Relaxed structures from a DFT study of gaseous BMe2(OtBu); name: (tert-butoxy)dimethylborane

They can include metastable forms and fragments. An ion may have rearranged or come apart. Learned potentials proposed many of the starting structures.

The neutral form of BMe2(OtBu) (1 B, 6 C, 15 H and 1 O atoms, singlet), relaxed in ωB97X-D3(BJ):
23
pbc="F F F"
B -0.618 0.92 0.961
C -1.727 1.406 -0.067
H -1.988 0.715 -0.879
H -1.367 2.339 -0.539
H -2.652 1.677 0.467
C -0.613 1.54 2.418
H -1.463 1.124 2.99
H -0.773 2.632 2.398
H 0.308 1.322 2.978
C -0.447 -1.78 -0.705
C 0.659 -0.75 -0.47
C 0.853 0.171 -1.676
C 1.975 -1.465 -0.15
O 0.37 0.016 0.718
H -0.183 -2.436 -1.549
H -0.576 -2.405 0.192
H -1.409 -1.3 -0.935
H -0.081 0.665 -1.975
H 1.219 -0.411 -2.537
H 1.6 0.945 -1.443
H 2.289 -2.102 -0.992
H 2.768 -0.729 0.051
H 1.856 -2.095 0.744

The cation of BMe2(OtBu) (1 B, 6 C, 15 H and 1 O atoms, charge +1, doublet), relaxed in ωB97X-D3(BJ):
23
pbc="F F F"
B -0.605 0.915 1
C -1.828 1.626 0.056
H -2.202 0.806 -0.572
H -1.261 2.381 -0.511
H -2.593 2.07 0.699
C -0.677 1.526 2.491
H -1.555 1.082 2.984
H -0.782 2.618 2.463
H 0.257 1.218 2.985
C -0.383 -1.885 -0.794
C 0.69 -0.827 -0.597
C 0.878 0.083 -1.802
C 2 -1.404 -0.086
O 0.203 0.057 0.52
H -0.049 -2.581 -1.578
H -0.546 -2.46 0.128
H -1.335 -1.442 -1.124
H -0.076 0.516 -2.138
H 1.283 -0.517 -2.63
H 1.594 0.888 -1.583
H 2.416 -2.07 -0.856
H 2.731 -0.608 0.115
H 1.841 -1.991 0.83
